Relaxed structures from a DFT study of these cases:
- the reaction Ru(C6H6)(chd) → Ru(C6H6)* + chd (with further changes of bonds; Ru(C6H6)(chd) = (benzene)(1,3-cyclohexadiene)ruthenium) on amorphous SiO2 with 4.1 OH per nm²
- the reaction O-H* + Ru(C6H6)(chd) → O-Ru(chd)(C6H6·H)* (Ru(C6H6)(chd) = (benzene)(1,3-cyclohexadiene)ruthenium) on amorphous SiO2 with 4.1 OH per nm²
- the reaction O-H* + Ru(C6H6)(chd) → O-Ru(C6H6)(chd·H)* (Ru(C6H6)(chd) = (benzene)(1,3-cyclohexadiene)ruthenium) on amorphous SiO2 with 4.1 OH per nm²
- (benzene)(1,3-cyclohexadiene)ruthenium adsorbed on amorphous SiO2 with 4.1 OH per nm²

They can include metastable forms and reference structures, such as a clean host or a free molecule. Learned potentials proposed many of the starting structures, and made any amorphous part.

A slab (C12H26O60RuSi29), relaxed in r2SCAN+rVV10 with the first 34 atoms held:
128
Lattice="12.0481 0 0 -0.1842 12.0409 0 0 0 32.5" pbc="T T F"
H 6.495 8.504 6
H 1.397 2.37 6.221
H 5.891 4.253 6.189
H 11.44 11.547 6.236
O 0.269 11.59 6.618
O 0.771 2.226 6.933
O 8.161 3.645 7.092
H 10.634 4.226 7.212
Si 6.606 3.958 7.436
Si 6.571 8.685 7.449
Si 0.771 0.764 7.654
O 7.192 10.182 7.744
H 2.94 4.14 7.884
Si 9.444 3.98 8.027
O 5.941 2.668 8.148
O 7.549 7.546 8.092
O 5.076 8.57 8.086
O 2.237 0.405 8.21
O 6.488 5.182 8.481
O 9.145 0.083 8.704
O 11.695 0.874 8.784
O 9.067 5.368 8.81
O 3.884 10.753 8.875
O 9.703 2.679 8.951
Si 7.654 6.183 8.968
Si 7.948 10.878 9
Si 3.326 0.06 9.346
Si 10.2 1.178 9.301
Si 4.285 9.267 9.312
O 8.806 9.659 9.647
O 2.968 8.441 9.835
O 6.863 11.426 10.101
O 5.329 9.28 10.562
O 2.308 11.819 10.685
Si 3.015 4.299 9.332
O 3.017 5.895 9.464
O 4.473 1.163 9.661
Si 5.368 2.514 9.671
O 4.382 3.744 9.99
O 1.8 3.613 10.161
O 7.325 6.42 10.537
Si 2.849 7.022 10.578
O 6.533 2.624 10.811
O 10.36 1.1 10.903
Si 9.207 9.47 11.207
O 1.407 6.785 11.289
O 10.7 9.997 11.453
O 11.734 3.28 11.577
O 4.132 7.032 11.586
Si 1.302 3.323 11.677
O 9.012 7.958 11.714
Si 7.118 11.487 11.704
O 9.051 3.175 11.793
Si 10.461 2.354 11.934
Si 4.967 8.402 11.911
O 7.975 0.859 12.031
Si 7.615 2.43 12.012
Si 7.666 7.082 11.965
Si 2.021 0.295 12.14
O 8.187 10.354 12.096
O 1.968 1.929 12.207
O 0.341 11.807 12.378
O 6.412 7.99 12.492
O 1.699 4.582 12.66
O 5.884 11.321 12.736
Si 1.181 6.131 12.764
O 3.979 9.264 12.849
Si 11.43 10.583 12.77
O 7.956 6.043 13.165
O 0.261 9.332 13.297
O 2.798 11.645 13.252
O 10.738 1.809 13.421
O 11.73 6.153 13.399
O 7.126 2.747 13.523
O 1.97 7.204 13.715
O 10.324 11.189 13.807
Si 3.395 10.301 13.948
Si 1.185 8.507 14.336
Si 5.984 11.267 14.387
Si 10.32 0.644 14.469
H 8.045 10.389 14.516
H 2.889 2.466 14.707
Si 8.274 6.438 14.721
O 9.714 7.206 14.747
O 8.771 0.949 14.815
Si 7.404 1.843 14.876
Si 11.221 6.672 14.878
O 2.295 9.537 14.87
O 7.157 10.244 14.864
O 4.599 10.669 14.939
O 6.251 0.716 14.97
H 0.588 3.476 14.96
H 3.479 6.18 15.182
H 7.027 8.27 15.172
O 7.122 7.33 15.388
O 0.157 7.862 15.413
O 8.45 5.069 15.592
C 2.37 2.324 15.652
H 5.107 4.368 15.67
H 2.089 0.199 15.756
O 11.259 0.608 15.769
C 1.105 2.981 15.776
H 9.337 4.969 15.974
O 11.201 5.465 15.965
H 11.664 1.413 16.119
H 7.621 3.688 16.054
O 7.301 2.771 16.175
C 3.543 5.769 16.179
H 3.671 0.75 16.282
C 2.606 0.985 16.321
H 0.002 5.16 16.333
C 4.477 4.754 16.461
H 1.909 6.965 16.978
C 0.595 2.984 17.124
Ru 2.488 3.958 17.062
C 2.643 6.196 17.188
H 11.713 3.471 17.401
C 2.103 1.013 17.767
C 4.576 4.191 17.761
H 1.381 0.206 17.948
H 5.292 3.405 17.955
C 1.465 2.351 18.071
H 2.929 0.849 18.464
C 2.752 5.668 18.499
C 3.71 4.666 18.775
H 1.214 2.513 19.117
H 2.075 5.996 19.277
H 3.745 4.219 19.76

A slab (C12H26O60RuSi29), relaxed in r2SCAN+rVV10 with the first 34 atoms held:
128
Lattice="12.0481 0 0 -0.1842 12.0409 0 0 0 32.5" pbc="T T F"
H 6.495 8.504 6
H 1.397 2.37 6.221
H 5.891 4.253 6.189
H 11.44 11.547 6.236
O 0.269 11.59 6.618
O 0.771 2.226 6.933
O 8.161 3.645 7.092
H 10.634 4.226 7.212
Si 6.606 3.958 7.436
Si 6.571 8.685 7.449
Si 0.771 0.764 7.654
O 7.192 10.182 7.744
H 2.94 4.14 7.884
Si 9.444 3.98 8.027
O 5.941 2.668 8.148
O 7.549 7.546 8.092
O 5.076 8.57 8.086
O 2.237 0.405 8.21
O 6.488 5.182 8.481
O 9.145 0.083 8.704
O 11.695 0.874 8.784
O 9.067 5.368 8.81
O 3.884 10.753 8.875
O 9.703 2.679 8.951
Si 7.654 6.183 8.968
Si 7.948 10.878 9
Si 3.326 0.06 9.346
Si 10.2 1.178 9.301
Si 4.285 9.267 9.312
O 8.806 9.659 9.647
O 2.968 8.441 9.835
O 6.863 11.426 10.101
O 5.329 9.28 10.562
O 2.308 11.819 10.685
Si 3.013 4.297 9.329
O 3.018 5.893 9.46
O 4.473 1.163 9.662
Si 5.365 2.516 9.67
O 4.381 3.745 9.989
O 1.8 3.599 10.15
O 7.317 6.42 10.535
Si 2.853 7.02 10.573
O 6.527 2.628 10.812
O 10.35 1.095 10.903
Si 9.195 9.47 11.214
O 1.411 6.792 11.278
O 11.724 3.281 11.549
O 10.684 9.987 11.493
O 4.135 7.032 11.581
Si 1.292 3.317 11.665
O 8.996 7.958 11.715
Si 7.107 11.491 11.705
O 9.043 3.178 11.79
Si 10.454 2.361 11.919
Si 4.958 8.406 11.913
O 7.965 0.863 12.03
Si 7.608 2.434 12.011
Si 7.649 7.082 11.966
Si 2.004 0.283 12.136
O 8.181 10.362 12.104
O 1.94 1.914 12.197
O 0.332 11.779 12.368
O 6.405 8.002 12.493
O 1.686 4.576 12.637
Si 1.182 6.125 12.744
O 5.866 11.327 12.73
O 3.965 9.267 12.849
Si 11.434 10.56 12.802
O 7.929 6.047 13.168
O 11.711 6.165 13.328
O 0.245 9.306 13.346
O 2.759 11.635 13.273
O 10.741 1.817 13.406
O 7.125 2.75 13.526
O 1.972 7.171 13.718
O 10.377 11.199 13.879
Si 3.365 10.284 13.958
H 3.981 2.128 14.27
Si 1.176 8.449 14.366
Si 5.954 11.274 14.382
Si 10.316 0.678 14.463
H 8.001 10.378 14.475
Si 8.233 6.458 14.727
O 9.691 7.201 14.741
O 8.756 0.91 14.786
Si 11.184 6.614 14.819
Si 7.408 1.84 14.872
C 3.449 2.839 14.889
H 5.057 4.299 14.902
O 2.279 9.502 14.885
O 7.125 10.246 14.857
O 4.566 10.689 14.94
O 6.244 0.723 14.961
H 7.003 8.317 15.141
H 1.745 1.535 15.201
C 4.065 4.058 15.267
C 2.181 2.503 15.412
O 7.091 7.379 15.37
O 0.141 7.763 15.415
O 8.36 5.108 15.626
O 11.261 0.918 15.757
H 11.851 4.707 15.829
O 11.095 5.313 15.793
H 9.279 4.925 15.893
H 7.589 3.692 16.066
C 3.37 4.981 16.089
O 7.381 2.743 16.184
C 1.479 3.401 16.271
H 3.843 5.91 16.381
H 11.201 0.316 16.501
C 2.098 4.639 16.612
H 0.541 3.09 16.716
Ru 3.459 2.995 17.131
H 1.616 5.308 17.316
H 3.418 0.183 17.425
H 5.686 1.26 17.437
C 4.861 1.65 18.017
C 3.563 1.051 18.066
H 5.837 3.525 18.595
C 4.943 2.915 18.662
H 1.738 0.781 19.148
C 3.71 3.349 19.245
C 2.781 1.027 19.364
H 3.676 4.384 19.58
H 3.157 0.222 20.01
C 2.878 2.386 20.069
H 1.883 2.813 20.219
H 3.317 2.278 21.07

A slab (C12H26O60RuSi29), relaxed in r2SCAN+rVV10 with the first 34 atoms held:
128
Lattice="12.0481 0 0 -0.1842 12.0409 0 0 0 32.5" pbc="T T F"
H 6.495 8.504 6
H 1.397 2.37 6.221
H 5.891 4.253 6.189
H 11.44 11.547 6.236
O 0.269 11.59 6.618
O 0.771 2.226 6.933
O 8.161 3.645 7.092
H 10.634 4.226 7.212
Si 6.606 3.958 7.436
Si 6.571 8.685 7.449
Si 0.771 0.764 7.654
O 7.192 10.182 7.744
H 2.94 4.14 7.884
Si 9.444 3.98 8.027
O 5.941 2.668 8.148
O 7.549 7.546 8.092
O 5.076 8.57 8.086
O 2.237 0.405 8.21
O 6.488 5.182 8.481
O 9.145 0.083 8.704
O 11.695 0.874 8.784
O 9.067 5.368 8.81
O 3.884 10.753 8.875
O 9.703 2.679 8.951
Si 7.654 6.183 8.968
Si 7.948 10.878 9
Si 3.326 0.06 9.346
Si 10.2 1.178 9.301
Si 4.285 9.267 9.312
O 8.806 9.659 9.647
O 2.968 8.441 9.835
O 6.863 11.426 10.101
O 5.329 9.28 10.562
O 2.308 11.819 10.685
Si 3.011 4.297 9.331
O 3.016 5.893 9.46
O 4.473 1.163 9.662
Si 5.365 2.517 9.669
O 4.379 3.745 9.989
O 1.8 3.603 10.157
O 7.319 6.42 10.535
Si 2.855 7.021 10.574
O 6.53 2.634 10.808
O 10.354 1.095 10.903
Si 9.198 9.471 11.213
O 1.416 6.791 11.287
O 10.689 9.986 11.487
O 11.729 3.275 11.563
O 4.138 7.031 11.58
Si 1.298 3.316 11.674
O 8.998 7.959 11.714
Si 7.11 11.492 11.704
O 9.049 3.178 11.79
Si 10.457 2.356 11.924
Si 4.96 8.406 11.913
O 7.967 0.866 12.018
Si 7.611 2.437 12.005
Si 7.651 7.085 11.965
Si 2.009 0.284 12.137
O 8.186 10.366 12.104
O 1.952 1.915 12.203
O 0.335 11.783 12.368
O 6.408 8.007 12.49
O 1.69 4.574 12.649
O 5.871 11.33 12.733
Si 1.186 6.123 12.752
O 3.966 9.265 12.849
Si 11.442 10.557 12.795
O 7.926 6.051 13.17
O 11.712 6.167 13.332
O 0.261 9.304 13.331
O 2.762 11.632 13.273
O 10.735 1.806 13.412
O 7.125 2.748 13.519
O 1.976 7.166 13.73
O 10.385 11.186 13.876
Si 3.367 10.282 13.958
Si 1.18 8.45 14.365
Si 5.953 11.282 14.386
Si 10.303 0.661 14.459
H 3.958 1.943 14.487
H 8.003 10.396 14.492
Si 8.226 6.477 14.726
O 9.685 7.219 14.732
O 8.736 0.873 14.759
Si 11.176 6.63 14.816
Si 7.409 1.834 14.861
O 2.282 9.503 14.888
O 7.125 10.256 14.866
O 4.568 10.687 14.94
O 6.229 0.734 14.96
C 3.41 2.684 15.055
H 5.072 4.084 15.14
H 7.005 8.345 15.136
H 1.617 1.464 15.209
C 4.052 3.883 15.44
O 7.086 7.405 15.361
O 0.134 7.778 15.411
C 2.086 2.406 15.463
O 8.35 5.135 15.638
O 11.218 0.9 15.774
H 11.834 4.734 15.841
O 11.078 5.335 15.799
H 9.268 4.954 15.907
H 7.619 3.698 16.039
O 7.432 2.745 16.165
C 3.344 4.816 16.246
C 1.401 3.323 16.31
H 11.107 0.318 16.528
H 3.843 5.717 16.581
H 0.418 3.055 16.685
C 2.013 4.566 16.652
H 4.027 0.118 17.258
Ru 3.294 2.846 17.273
H 1.508 5.27 17.304
H 6.292 0.997 17.675
C 4.165 0.972 17.918
C 5.565 1.133 18.476
H 6.477 3.093 18.56
C 3.045 1.332 18.736
H 2.122 0.765 18.792
C 5.729 2.518 19.109
C 4.414 3.268 19.084
H 5.755 0.34 19.211
C 3.188 2.593 19.384
H 4.473 4.309 19.395
H 2.377 3.037 19.949
H 6.089 2.44 20.144

A slab (C12H26O60RuSi29), relaxed in r2SCAN+rVV10 with the first 34 atoms held:
128
Lattice="12.0481 0 0 -0.1842 12.0409 0 0 0 32.5" pbc="T T F"
H 6.495 8.504 6
H 1.397 2.37 6.221
H 5.891 4.253 6.189
H 11.44 11.547 6.236
O 0.269 11.59 6.618
O 0.771 2.226 6.933
O 8.161 3.645 7.092
H 10.634 4.226 7.212
Si 6.606 3.958 7.436
Si 6.571 8.685 7.449
Si 0.771 0.764 7.654
O 7.192 10.182 7.744
H 2.94 4.14 7.884
Si 9.444 3.98 8.027
O 5.941 2.668 8.148
O 7.549 7.546 8.092
O 5.076 8.57 8.086
O 2.237 0.405 8.21
O 6.488 5.182 8.481
O 9.145 0.083 8.704
O 11.695 0.874 8.784
O 9.067 5.368 8.81
O 3.884 10.753 8.875
O 9.703 2.679 8.951
Si 7.654 6.183 8.968
Si 7.948 10.878 9
Si 3.326 0.06 9.346
Si 10.2 1.178 9.301
Si 4.285 9.267 9.312
O 8.806 9.659 9.647
O 2.968 8.441 9.835
O 6.863 11.426 10.101
O 5.329 9.28 10.562
O 2.308 11.819 10.685
Si 3.017 4.301 9.329
O 3.024 5.897 9.461
O 4.472 1.163 9.661
Si 5.367 2.514 9.67
O 4.381 3.743 9.99
O 1.8 3.614 10.152
O 7.326 6.419 10.538
Si 2.852 7.022 10.576
O 6.53 2.623 10.81
O 10.358 1.102 10.903
Si 9.203 9.471 11.21
O 1.408 6.778 11.283
O 10.695 9.994 11.465
O 11.729 3.292 11.559
O 4.131 7.035 11.588
Si 1.297 3.324 11.666
O 9.009 7.959 11.716
Si 7.115 11.489 11.705
O 9.046 3.182 11.78
Si 10.457 2.366 11.921
Si 4.966 8.406 11.914
O 7.971 0.862 12.034
Si 7.613 2.434 12.009
Si 7.664 7.081 11.967
Si 2.012 0.292 12.138
O 8.183 10.356 12.096
O 1.954 1.926 12.197
O 0.335 11.799 12.374
O 6.41 7.988 12.494
O 1.705 4.576 12.653
O 5.877 11.321 12.733
Si 1.19 6.125 12.758
Si 11.421 10.583 12.783
O 3.98 9.269 12.854
O 7.961 6.046 13.169
O 0.239 9.33 13.328
O 2.781 11.645 13.26
O 10.737 1.83 13.41
O 11.739 6.136 13.393
O 7.133 2.759 13.52
O 1.972 7.204 13.707
O 10.321 11.208 13.816
Si 3.386 10.303 13.952
Si 1.182 8.496 14.346
Si 5.973 11.272 14.384
Si 10.322 0.67 14.463
H 3.002 2.596 14.455
H 8.037 10.409 14.54
Si 8.283 6.434 14.725
O 8.772 0.963 14.814
O 9.735 7.175 14.766
Si 7.403 1.853 14.871
Si 11.239 6.632 14.88
O 2.291 9.531 14.874
O 7.143 10.247 14.866
O 4.585 10.688 14.942
O 6.254 0.724 14.956
H 0.645 3.383 15.076
H 7.041 8.279 15.166
H 3.512 6.4 15.325
C 2.591 2.432 15.444
O 7.14 7.341 15.389
O 0.171 7.822 15.423
O 8.435 5.064 15.6
O 11.262 0.676 15.76
C 1.295 2.905 15.805
H 5.425 4.898 15.884
O 11.222 5.4 15.945
H 11.763 1.461 16.02
H 9.322 4.941 15.974
H 7.61 3.689 16.058
O 7.287 2.772 16.175
H 0.024 5.054 16.262
C 3.56 5.925 16.296
H 4.374 1.688 16.365
C 3.318 1.872 16.538
C 4.658 5.096 16.621
Ru 2.777 3.927 16.945
H 2.269 11.993 16.945
H 1.717 6.822 17.034
C 0.984 2.756 17.213
C 2.547 6.163 17.26
C 2.633 0.898 17.475
H 0.082 3.261 17.565
H 0.504 0.757 17.929
C 4.708 4.448 17.875
C 1.318 1.491 17.987
H 5.509 3.747 18.073
H 3.301 0.658 18.305
C 2.597 5.501 18.506
C 3.679 4.64 18.83
H 1.409 1.761 19.042
H 1.786 5.627 19.212
H 3.706 4.126 19.78

A slab (C12H26O60RuSi29), relaxed in r2SCAN+rVV10 with the first 34 atoms held:
128
Lattice="12.0481 0 0 -0.1842 12.0409 0 0 0 32.5" pbc="T T F"
H 6.495 8.504 6
H 1.397 2.37 6.221
H 5.891 4.253 6.189
H 11.44 11.547 6.236
O 0.269 11.59 6.618
O 0.771 2.226 6.933
O 8.161 3.645 7.092
H 10.634 4.226 7.212
Si 6.606 3.958 7.436
Si 6.571 8.685 7.449
Si 0.771 0.764 7.654
O 7.192 10.182 7.744
H 2.94 4.14 7.884
Si 9.444 3.98 8.027
O 5.941 2.668 8.148
O 7.549 7.546 8.092
O 5.076 8.57 8.086
O 2.237 0.405 8.21
O 6.488 5.182 8.481
O 9.145 0.083 8.704
O 11.695 0.874 8.784
O 9.067 5.368 8.81
O 3.884 10.753 8.875
O 9.703 2.679 8.951
Si 7.654 6.183 8.968
Si 7.948 10.878 9
Si 3.326 0.06 9.346
Si 10.2 1.178 9.301
Si 4.285 9.267 9.312
O 8.806 9.659 9.647
O 2.968 8.441 9.835
O 6.863 11.426 10.101
O 5.329 9.28 10.562
O 2.308 11.819 10.685
Si 3.011 4.298 9.328
O 3.009 5.893 9.469
O 4.472 1.163 9.661
Si 5.365 2.515 9.673
O 4.378 3.744 9.989
O 1.791 3.602 10.138
O 7.315 6.421 10.534
Si 2.846 7.025 10.578
O 6.517 2.62 10.828
O 10.34 1.086 10.902
Si 9.192 9.468 11.215
O 1.398 6.814 11.279
O 11.704 3.279 11.523
O 10.676 9.995 11.499
Si 1.27 3.323 11.647
O 4.127 7.034 11.586
O 8.995 7.956 11.715
Si 7.105 11.487 11.706
O 9.034 3.173 11.782
Si 10.443 2.356 11.912
Si 4.957 8.405 11.913
Si 7.602 2.429 12.026
Si 7.648 7.079 11.966
Si 2.001 0.293 12.128
O 7.958 0.856 12.05
O 8.177 10.358 12.106
O 1.924 1.924 12.181
O 0.326 11.795 12.359
O 6.403 7.999 12.493
O 1.642 4.59 12.619
Si 1.152 6.141 12.74
O 5.861 11.315 12.728
Si 11.431 10.577 12.801
O 3.965 9.268 12.851
O 7.924 6.038 13.164
O 11.683 6.191 13.33
O 0.255 9.326 13.334
O 2.748 11.636 13.267
O 10.742 1.821 13.399
H 3.676 3.468 13.449
O 7.153 2.748 13.549
O 1.951 7.174 13.725
O 10.399 11.225 13.892
Si 3.361 10.289 13.951
Si 1.167 8.463 14.364
Si 5.959 11.257 14.377
Si 10.34 0.7 14.493
H 4.696 2.559 14.538
C 3.877 3.277 14.51
H 8.007 10.357 14.535
H 4.041 5.447 14.618
Si 8.215 6.436 14.727
O 9.661 7.205 14.749
H 2.403 1.668 14.79
Si 11.162 6.644 14.823
O 8.795 0.954 14.853
Si 7.421 1.841 14.899
O 2.276 9.512 14.886
O 7.11 10.21 14.857
O 4.559 10.701 14.939
O 6.284 0.695 14.97
H 6.974 8.279 15.15
C 2.692 2.635 15.196
C 4.271 4.566 15.232
H 5.347 4.592 15.414
O 7.065 7.341 15.379
O 0.117 7.798 15.41
O 8.362 5.079 15.613
H 0.605 3.069 15.812
C 1.644 3.396 15.811
O 11.093 5.353 15.813
H 0.101 0.837 15.851
O 11.191 0.905 15.853
H 11.887 4.809 15.899
H 9.28 4.912 15.892
H 7.549 3.68 16.102
O 7.302 2.74 16.214
C 2.11 4.508 16.587
C 3.534 4.663 16.555
H 5.125 0.653 17.179
H 1.455 5.101 17.219
H 2.616 11.777 17.166
Ru 2.959 2.717 17.331
H 3.952 5.369 17.267
C 3.043 0.566 17.82
C 4.374 1.077 17.83
H 1.037 0.732 18.635
C 2.044 1.132 18.646
C 4.68 2.187 18.636
H 5.671 2.619 18.591
C 2.351 2.265 19.435
C 3.665 2.796 19.424
H 1.582 2.734 20.036
H 3.891 3.687 19.995

A slab (C12H26O60RuSi29), relaxed in r2SCAN+rVV10 with the first 34 atoms held:
128
Lattice="12.0481 0 0 -0.1842 12.0409 0 0 0 32.5" pbc="T T F"
H 6.495 8.504 6
H 1.397 2.37 6.221
H 5.891 4.253 6.189
H 11.44 11.547 6.236
O 0.269 11.59 6.618
O 0.771 2.226 6.933
O 8.161 3.645 7.092
H 10.634 4.226 7.212
Si 6.606 3.958 7.436
Si 6.571 8.685 7.449
Si 0.771 0.764 7.654
O 7.192 10.182 7.744
H 2.94 4.14 7.884
Si 9.444 3.98 8.027
O 5.941 2.668 8.148
O 7.549 7.546 8.092
O 5.076 8.57 8.086
O 2.237 0.405 8.21
O 6.488 5.182 8.481
O 9.145 0.083 8.704
O 11.695 0.874 8.784
O 9.067 5.368 8.81
O 3.884 10.753 8.875
O 9.703 2.679 8.951
Si 7.654 6.183 8.968
Si 7.948 10.878 9
Si 3.326 0.06 9.346
Si 10.2 1.178 9.301
Si 4.285 9.267 9.312
O 8.806 9.659 9.647
O 2.968 8.441 9.835
O 6.863 11.426 10.101
O 5.329 9.28 10.562
O 2.308 11.819 10.685
Si 3.014 4.285 9.326
O 2.998 5.88 9.465
O 4.471 1.163 9.66
Si 5.367 2.513 9.67
O 4.383 3.745 9.99
O 1.801 3.557 10.123
O 7.319 6.415 10.536
Si 2.843 7.02 10.565
O 6.531 2.616 10.809
O 10.352 1.097 10.904
Si 9.193 9.468 11.216
O 1.387 6.811 11.254
O 10.68 9.986 11.508
Si 1.297 3.303 11.643
O 11.727 3.28 11.552
O 4.126 7.025 11.572
O 8.997 7.954 11.713
Si 7.105 11.488 11.706
O 9.039 3.177 11.784
Si 10.451 2.363 11.92
Si 4.96 8.394 11.907
O 7.964 0.857 12.048
Si 7.605 2.431 12.016
Si 7.655 7.074 11.967
Si 2.004 0.273 12.142
O 8.17 10.352 12.1
O 1.935 1.908 12.211
O 0.335 11.763 12.394
O 6.402 7.983 12.492
O 1.715 4.587 12.579
Si 1.176 6.126 12.712
O 5.86 11.322 12.728
O 3.971 9.252 12.849
Si 11.402 10.569 12.831
O 7.946 6.039 13.167
O 11.729 6.112 13.346
O 2.765 11.618 13.268
O 10.73 1.834 13.414
O 0.18 9.306 13.417
O 7.114 2.763 13.521
O 1.965 7.182 13.681
O 10.318 11.232 13.861
Si 3.37 10.269 13.953
Si 1.164 8.439 14.374
Si 5.953 11.275 14.379
Si 10.302 0.699 14.488
H 8.02 10.415 14.519
H 0.784 3.069 14.621
Si 8.271 6.43 14.725
O 9.74 7.142 14.743
O 8.76 1.009 14.847
Si 7.367 1.872 14.884
Si 11.227 6.544 14.855
O 2.279 9.489 14.877
O 7.131 10.259 14.86
O 4.569 10.677 14.94
O 6.232 0.724 14.957
H 7.053 8.3 15.14
C 1.614 3.059 15.315
H 1.898 5.22 15.339
O 7.15 7.368 15.384
O 0.194 7.688 15.444
H 1.616 0.904 15.567
O 8.388 5.071 15.615
C 2.245 4.266 15.713
O 11.269 0.715 15.772
C 2.103 1.831 15.837
O 11.128 5.24 15.811
H 9.305 4.892 15.896
H 7.525 3.711 16.078
O 7.228 2.785 16.187
H 11.511 1.514 16.261
H 11.846 4.838 16.346
C 3.316 4.257 16.631
C 3.182 1.812 16.744
H 3.762 5.191 16.95
H 3.526 0.87 17.15
C 3.756 3.029 17.181
Ru 1.56 3.181 17.526
H 10.212 2.657 17.565
H 4.557 3.018 17.909
H 10.32 4.91 18.135
H 11.971 0.999 18.369
C -0.012 2.07 18.549
C 10.706 2.803 18.532
H 0.588 5.687 18.536
C 0.359 4.629 18.655
C 10.927 4.293 18.798
H 10.027 2.364 19.274
C 1.021 2.479 19.458
C 1.256 3.883 19.493
H 10.614 4.547 19.818
H 1.668 1.781 19.976
H 2.081 4.312 20.05

A slab (H12O60Si29), relaxed in r2SCAN+rVV10 with the first 34 atoms held:
101
Lattice="12.0481 0 0 -0.1842 12.0409 0 0 0 32.5" pbc="T T F"
H 6.495 8.504 6
H 1.397 2.37 6.221
H 5.891 4.253 6.189
H 11.44 11.547 6.236
O 0.269 11.59 6.618
O 0.771 2.226 6.933
O 8.161 3.645 7.092
H 10.634 4.226 7.212
Si 6.606 3.958 7.436
Si 6.571 8.685 7.449
Si 0.771 0.764 7.654
O 7.192 10.182 7.744
H 2.94 4.14 7.884
Si 9.444 3.98 8.027
O 5.941 2.668 8.148
O 7.549 7.546 8.092
O 5.076 8.57 8.086
O 2.237 0.405 8.21
O 6.488 5.182 8.481
O 9.145 0.083 8.704
O 11.695 0.874 8.784
O 9.067 5.368 8.81
O 3.884 10.753 8.875
O 9.703 2.679 8.951
Si 7.654 6.183 8.968
Si 7.948 10.878 9
Si 3.326 0.06 9.346
Si 10.2 1.178 9.301
Si 4.285 9.267 9.312
O 8.806 9.659 9.647
O 2.968 8.441 9.835
O 6.863 11.426 10.101
O 5.329 9.28 10.562
O 2.308 11.819 10.685
Si 3.017 4.295 9.329
O 3.017 5.892 9.453
O 4.471 1.164 9.66
Si 5.367 2.515 9.67
O 4.386 3.747 9.988
O 1.809 3.596 10.157
O 7.322 6.419 10.536
Si 2.854 7.018 10.567
O 6.53 2.624 10.81
O 10.351 1.094 10.902
Si 9.196 9.473 11.216
O 1.409 6.779 11.271
O 11.73 3.276 11.548
O 10.681 9.996 11.503
O 4.136 7.026 11.574
Si 1.298 3.308 11.669
O 9 7.96 11.715
Si 7.106 11.491 11.705
O 9.043 3.18 11.778
Si 10.453 2.363 11.914
Si 4.96 8.4 11.91
O 7.965 0.862 12.034
Si 7.609 2.435 12.011
Si 7.655 7.082 11.966
Si 2.011 0.279 12.142
O 8.178 10.361 12.104
O 1.948 1.913 12.218
O 0.335 11.78 12.373
O 6.407 7.997 12.49
O 1.689 4.568 12.65
Si 1.179 6.119 12.738
O 5.862 11.323 12.725
O 3.964 9.253 12.846
Si 11.426 10.573 12.815
O 7.939 6.051 13.17
O 11.713 6.139 13.34
O 2.765 11.619 13.268
O 10.729 1.828 13.404
O 0.224 9.31 13.367
O 7.13 2.758 13.522
O 1.964 7.17 13.71
O 10.37 11.224 13.886
Si 3.37 10.272 13.956
Si 1.172 8.449 14.367
Si 5.951 11.277 14.377
Si 10.3 0.702 14.473
H 8.011 10.407 14.473
Si 8.235 6.459 14.73
O 8.741 0.931 14.807
Si 11.195 6.598 14.83
O 9.704 7.179 14.757
O 6.222 0.728 14.95
Si 7.381 1.85 14.875
O 2.281 9.494 14.883
O 7.136 10.264 14.854
O 4.574 10.669 14.936
H 7.027 8.34 15.131
O 7.111 7.403 15.367
O 0.154 7.744 15.421
O 8.342 5.108 15.631
O 11.245 0.959 15.762
O 11.109 5.305 15.824
H 11.843 4.692 15.904
H 9.248 4.922 15.925
H 7.535 3.697 16.07
O 7.316 2.752 16.186
H 11.04 0.517 16.587
